Relaxed surfaces of Cd5TeSe4 (Imm2)

Miller indices refer to the conventional cell with roughly a = 4.3 Å, b = 21.9 Å, c = 6.2 Å. A slab's termination, or an adsorbate's site, needn't be the most stable one. Unless it was free, the lattice is the bulk crystal's, which may come from another functional.

A (010) slab (5 Cd, 4 Se and 1 Te atoms), relaxed in r2SCAN+rVV10:
10
Lattice="4.3766 0 0 0 6.1686 0 0 0 23.2714" pbc="T T F"
Se 0 4.788 7.036
Cd 2.188 3.625 7.785
Cd 0 0.064 9.221
Se 2.188 1.574 9.389
Cd 2.188 2.97 11.636
Te 0 4.728 11.636
Se 2.188 1.574 13.882
Cd 0 0.064 14.05
Cd 2.188 3.625 15.486
Se 0 4.788 16.235

A (100) slab (25 Cd, 20 Se and 5 Te atoms), relaxed in r2SCAN+rVV10:
50
Lattice="6.1686 0 0 0 21.8784 0 0 0 23.1332" pbc="T T F"
Te 4.758 10.939 6.791
Se 4.715 2.262 7.015
Se 4.715 19.616 7.015
Se 4.785 6.506 7.075
Se 4.785 15.373 7.075
Cd 5.805 0 7.595
Cd 6.024 8.674 7.725
Cd 6.024 13.205 7.725
Cd 6.035 4.35 7.76
Cd 6.035 17.529 7.76
Cd 3.294 10.939 9.182
Te 1.795 0 9.324
Cd 3.418 2.296 9.303
Cd 3.429 6.574 9.316
Cd 3.429 15.304 9.316
Cd 3.418 19.582 9.303
Se 1.845 4.43 9.432
Se 1.843 8.713 9.397
Se 1.843 13.165 9.397
Se 1.845 17.449 9.432
Cd 0.116 0 11.567
Se 4.852 2.245 11.567
Cd 0.288 4.366 11.567
Se 4.889 6.528 11.567
Cd 0.326 8.652 11.567
Te 4.846 10.939 11.567
Cd 0.326 13.226 11.567
Se 4.889 15.351 11.567
Cd 0.288 17.512 11.567
Se 4.852 19.634 11.567
Se 1.845 4.43 13.702
Se 1.843 8.713 13.736
Se 1.843 13.165 13.736
Se 1.845 17.449 13.702
Te 1.795 0 13.809
Cd 3.418 2.296 13.83
Cd 3.429 6.574 13.817
Cd 3.429 15.304 13.817
Cd 3.418 19.582 13.83
Cd 3.294 10.939 13.951
Cd 6.035 4.35 15.373
Cd 6.024 8.674 15.408
Cd 6.024 13.205 15.408
Cd 6.035 17.529 15.373
Cd 5.805 0 15.538
Se 4.715 2.262 16.118
Se 4.785 6.506 16.059
Se 4.785 15.373 16.059
Se 4.715 19.616 16.118
Te 4.758 10.939 16.342

A (152) slab (25 Cd, 20 Se and 5 Te atoms), relaxed in r2SCAN+rVV10 with the first 10 atoms held:
50
Lattice="10.7084 0 0 3.5895 12.6251 0 0 0 23.3404" pbc="T T F"
Cd 10.821 7.384 11.644
Se 2.764 7.456 11.644
Cd 7.13 10.117 11.559
Se 2.752 0.011 11.719
Cd 7.255 2.434 11.721
Se 9.904 2.525 11.728
Se 6.339 4.929 11.658
Cd 3.69 4.98 11.734
Te 9.917 10.039 11.694
Cd 0.1 0.047 11.781
Te 3.003 0.142 6.951
Se 9.977 10.039 7.112
Se 9.923 2.693 7.173
Se 6.347 5.073 7.223
Se 2.797 7.489 7.181
Cd 0.382 0.46 7.703
Cd 7.497 10.301 7.794
Cd 7.451 2.845 7.92
Cd 3.874 5.263 7.93
Cd 11.043 7.819 7.884
Cd 10.726 11.306 9.283
Cd 7.193 6.197 9.445
Cd 3.648 8.629 9.38
Cd 3.641 1.193 9.477
Cd 10.762 3.678 9.457
Se 9.853 6.177 9.515
Se 6.31 8.712 9.469
Te 13.526 11.315 9.475
Se 6.311 1.196 9.569
Se 2.711 3.684 9.624
Se 2.768 3.689 13.849
Se 9.879 6.167 13.809
Te 6.266 8.739 13.846
Se 6.325 1.193 13.865
Cd 7.218 6.09 13.902
Cd 3.453 8.718 13.924
Se 13.468 11.306 13.867
Cd 3.666 1.188 13.954
Cd 10.817 3.688 13.987
Cd 10.819 11.329 14.066
Cd 0.382 0.281 15.513
Cd 7.535 2.793 15.514
Cd 3.953 5.27 15.543
Cd 10.862 7.859 15.507
Cd 7.513 10.502 15.56
Se 2.856 0.128 16.216
Se 10.006 2.529 16.196
Se 6.446 5.029 16.18
Se 9.971 10.163 16.261
Te 2.753 7.599 16.397

A (110) slab (30 Cd, 24 Se and 6 Te atoms), relaxed in r2SCAN+rVV10 with the first 22 atoms held:
60
Lattice="11.5745 0 0 3.2876 11.8912 0 0 0 27.2547" pbc="T T F"
Te 12.349 4.412 11.482
Te 13.993 10.357 11.482
Cd 2.554 2.292 11.938
Cd 4.198 8.237 11.938
Se 4.976 3.251 12.354
Se 6.62 9.197 12.354
Cd 6.566 1.16 12.772
Cd 8.21 7.106 12.772
Se 8.979 2.161 13.184
Se 10.623 8.106 13.184
Cd 10.753 0.25 13.627
Cd 12.397 6.196 13.627
Se 1.682 0.978 14.071
Se 3.325 6.924 14.071
Cd 4.882 4.826 14.483
Cd 6.526 10.772 14.483
Se 7.32 5.803 14.901
Se 8.964 11.749 14.901
Cd 8.906 3.736 15.317
Cd 10.549 9.681 15.317
Te 11.521 4.641 15.773
Te 13.165 10.586 15.773
Te 3.005 10.022 6.729
Se 5.82 3.177 7.946
Cd 4.919 8.679 7.996
Se 7.477 9.08 7.959
Cd 3.929 1.836 8.741
Se 9.921 2.052 8.694
Se 11.446 8.077 8.711
Cd 14.37 11.586 8.911
Cd 7.487 1.436 9.009
Cd 9.004 7.339 9.09
Cd 13.108 6.442 9.729
Se 4.133 6.736 9.738
Se 2.183 0.568 9.92
Cd 7.283 10.479 10.141
Cd 5.697 4.654 10.186
Se 9.741 11.532 10.609
Se 8.17 5.474 10.689
Cd 9.804 3.344 10.945
Cd 11.393 9.426 10.978
Cd 1.664 2.503 16.27
Cd 3.268 8.363 16.316
Se 4.13 3.466 16.618
Se 5.796 9.35 16.596
Cd 5.758 1.423 17.076
Cd 7.437 7.244 17.109
Se 10.007 8.019 17.346
Cd 10.22 0.827 17.518
Se 8.164 2.428 17.52
Cd 5.812 11.433 18.136
Cd 4.38 5.487 18.267
Cd 11.911 5.886 18.339
Se 2.555 7.264 18.549
Cd 9.103 9.989 18.511
Se 0.886 1.44 18.572
Se 4.827 0.208 19.273
Cd 8.572 4.488 19.257
Se 6.613 6.176 19.332
Te 10.915 4.627 20.506
